Relaxed point defects in VLiSiS3 (P-31m)

Each is one defect in a periodic cell, named by the atoms that it adds and removes. Nearby atoms may have rearranged, and its site needn't be the most stable one. Unless it was free, the lattice is the bulk crystal's, which may come from another functional.

One V vacancy (Li12S36Si12V11, net moment 1.5 μB), relaxed in r2SCAN+rVV10:
71
Lattice="0 -10.4665 0 -9.0643 5.2333 0 9.0643 -15.6998 -13.082" pbc="T T T"
V 3.021 -12.212 -13.056
Si 6.104 -20.927 -11.956
Si 2.997 -15.755 -11.957
Si -0.037 -10.42 -11.956
S 4.988 -19.141 -11.532
S 5.101 -15.684 -11.532
S 1.98 -13.925 -11.477
S -1.026 -12.277 -11.53
S 5.025 -12.257 -11.478
S 2.058 -10.454 -11.478
S 2.056 -17.556 -11.431
S -0.932 -15.609 -11.429
S -1.124 -8.704 -11.431
Li -0.001 -17.444 -10.021
Li 6.043 -17.445 -9.86
Li 3.05 -19.156 -9.814
Li 6.059 -13.998 -9.814
Li -0.045 -13.95 -9.815
Li 3.021 -12.213 -9.826
S 3.965 -10.466 -8.15
S 1.034 -8.661 -8.15
S 4.074 -17.497 -8.134
S 0.94 -15.709 -8.15
S -1.992 -13.892 -8.134
S 4.062 -13.902 -8.15
S 1.038 -12.268 -8.15
S -2.082 -10.481 -8.134
S -1.974 -7.034 -8.15
Si 3.015 -15.701 -7.667
Si 0.004 -10.463 -7.667
Si -3.019 -5.24 -7.667
V 0 -13.96 -6.541
V -3.022 -12.212 -6.533
V 3.022 -12.212 -6.549
V -3.019 -8.722 -6.541
V 3.019 -8.722 -6.541
V 0 -6.979 -6.541
Si 3.019 -15.706 -5.415
Si -0.004 -10.463 -5.415
Si -3.015 -5.234 -5.415
S 1.992 -13.892 -4.948
S -1.038 -12.268 -4.932
S -3.965 -10.466 -4.932
S 2.082 -10.481 -4.948
S -1.034 -8.661 -4.932
S -4.074 -7.031 -4.948
S 1.974 -7.034 -4.932
S -0.94 -5.242 -4.932
S -4.062 -3.436 -4.932
Li -3.05 -8.689 -3.268
Li -6.059 -3.532 -3.268
Li 0.045 -3.483 -3.267
Li -3.021 -1.746 -3.256
Li -6.043 -6.979 -3.222
Li 0.001 -6.978 -3.061
S 1.124 -8.704 -1.651
S -2.056 -7.089 -1.651
S 0.932 -5.143 -1.653
S 1.026 -12.277 -1.552
S -2.058 -10.454 -1.604
S -1.98 -3.458 -1.605
S -5.025 -1.79 -1.604
S -4.988 -8.675 -1.55
S -5.101 -5.217 -1.55
Si 0.037 -10.42 -1.126
Si -2.997 -5.289 -1.125
Si -6.104 0.006 -1.126
V -2.99 -8.704 0
V -6.075 -3.471 0
V 0 -3.523 0
V -3.021 -1.745 -0.027
